Relaxed structures from a DFT study of Ga on Mg's site in MgO (Fm-3m)

They can include metastable forms and reference structures, such as a clean host or a free molecule. Learned potentials proposed many of the starting structures, and made any amorphous part.

A periodic cell (GaMg79O80, charge -1), relaxed in r2SCAN:
160
Lattice="4.2038 8.4076 -8.4076 8.4076 8.4076 4.2038 8.4076 -8.4076 4.2038" pbc="T T T"
O 8.407 4.205 -6.304
Mg 4.207 6.307 -6.31
O 6.304 6.331 -6.285
Mg 6.304 8.412 -6.296
O 8.403 8.411 -6.306
O 8.403 12.608 -6.306
Mg 12.602 0.005 -4.204
O 8.423 2.102 -4.179
Mg 10.506 2.102 -4.203
O 12.614 2.102 -4.198
Mg 4.207 4.201 -4.203
O 6.303 4.224 -4.178
Mg 8.4 4.2 -4.203
O 10.504 4.203 -4.203
Mg 12.602 4.199 -4.204
O 4.203 6.306 -4.203
Mg 6.302 6.308 -4.199
O 8.404 6.302 -4.203
Mg 10.505 6.304 -4.207
O 12.591 6.28 -4.204
O 6.305 8.409 -4.198
Mg 8.401 8.398 -4.203
O 10.484 8.388 -4.206
O 8.397 10.51 -4.209
Mg 10.449 10.51 -4.207
O 12.404 10.51 -4.205
O 10.484 12.631 -4.206
O 12.591 14.739 -4.204
O 8.407 -0.003 -2.101
Mg 10.509 -0.01 -2.108
O 12.612 0.003 -2.105
O 2.096 2.102 -2.098
Mg 4.195 2.102 -2.098
O 6.3 2.102 -2.091
Mg 8.407 2.102 -2.101
O 10.515 2.102 -2.112
Mg 12.619 2.102 -2.105
O 14.718 2.102 -2.105
O 4.203 4.2 -2.098
Mg 6.305 4.214 -2.095
O 8.407 4.207 -2.101
Mg 10.509 4.214 -2.108
O 12.612 4.2 -2.105
Mg 14.712 4.199 -2.092
O 6.306 6.31 -2.098
Mg 8.407 6.306 -2.101
O 10.508 6.31 -2.105
Mg 12.615 6.305 -2.106
O 14.712 6.28 -2.081
O 8.407 8.405 -2.101
Mg 10.509 8.411 -2.109
O 12.61 8.406 -2.102
Mg 14.712 8.412 -2.107
O 16.814 8.406 -2.1
Mg 8.407 10.51 -2.101
O 10.485 10.51 -2.085
Mg 12.616 10.51 -2.108
Mg 10.509 12.608 -2.109
O 12.61 12.613 -2.102
Mg 14.712 12.607 -2.107
O 14.711 10.51 -1.893
Mg 10.513 2.102 -0.06
Mg 6.309 -2.1 0.004
O 8.41 -2.098 0
Mg 10.512 -2.104 -0.004
O 2.101 0.016 0.001
Mg 4.212 0.005 0.001
O 6.31 0.001 0
Mg 8.414 0.004 0
O 10.511 -0.02 -0.025
Mg 12.607 0.003 0.001
Mg 2.101 2.102 0.001
O 4.2 2.102 -0.004
Mg 6.308 2.102 0
O 8.391 2.102 -0.024
O 12.634 2.102 -0.023
Mg 14.713 2.102 0.004
Mg 4.212 4.199 0.001
O 6.31 4.203 0
Mg 8.414 4.2 0
O 10.511 4.224 -0.025
Mg 12.607 4.201 0
O 14.713 4.203 0.005
Mg 16.808 4.214 0.001
Mg 6.309 6.304 0.004
O 8.41 6.302 0
Mg 10.512 6.307 -0.004
O 12.611 6.306 0
Mg 14.709 6.304 0.005
O 16.811 6.31 0.001
Mg 18.912 6.308 -0.003
Mg 8.413 8.398 0
O 10.509 8.409 -0.004
Mg 12.615 8.41 0.001
O 14.71 8.388 0.026
Mg 16.807 8.411 0.001
O 18.912 8.409 0.001
Mg 10.508 10.51 -0.003
O 12.588 10.51 0.024
O 10.509 12.61 -0.004
Mg 14.709 10.51 0.061
O 10.511 2.102 1.895
Mg 6.305 -4.207 2.099
O 8.411 -4.207 2.103
Mg 10.51 -4.208 2.093
Mg 4.199 -2.101 2.099
O 6.305 -2.102 2.102
Mg 8.411 -2.103 2.106
O 10.51 -2.128 2.082
Mg 12.607 -2.103 2.107
Mg 6.305 0.003 2.106
O 8.407 -0.001 2.101
Mg 10.51 0.004 2.108
O 12.612 -0.001 2.103
Mg 14.713 0.004 2.11
Mg 4.2 2.102 2.095
O 6.282 2.102 2.079
Mg 8.414 2.102 2.107
Mg 12.606 2.102 2.109
O 14.737 2.102 2.086
Mg 6.305 4.201 2.106
O 8.407 4.205 2.101
Mg 10.51 4.199 2.108
O 12.612 4.205 2.103
Mg 14.713 4.2 2.11
O 16.815 4.207 2.102
O 6.305 6.306 2.102
Mg 8.411 6.307 2.106
O 10.51 6.331 2.082
Mg 12.607 6.307 2.107
O 14.713 6.302 2.106
Mg 16.815 6.306 2.102
O 18.916 6.302 2.099
O 8.411 8.411 2.103
Mg 10.51 8.412 2.093
O 12.61 8.411 2.106
Mg 14.713 8.398 2.109
O 10.509 -4.22 4.204
Mg 10.509 -2.164 4.204
O 12.631 -2.128 4.205
O 10.509 -0.209 4.204
Mg 8.412 0.004 4.203
Mg 12.605 0.005 4.205
O 14.738 -0.02 4.207
Ga 10.509 2.102 4.204
O 12.818 2.102 4.205
Mg 14.773 2.102 4.208
O 16.825 2.102 4.21
Mg 8.412 4.2 4.203
Mg 12.605 4.199 4.205
O 14.738 4.224 4.207
Mg 16.821 4.214 4.204
O 10.509 4.412 4.204
O 12.631 6.331 4.205
Mg 10.509 6.368 4.204
Mg 12.606 -2.103 6.302
Mg 14.713 0.003 6.302
Mg 12.603 2.102 6.301
O 14.736 2.102 6.329
Mg 16.818 2.102 6.314
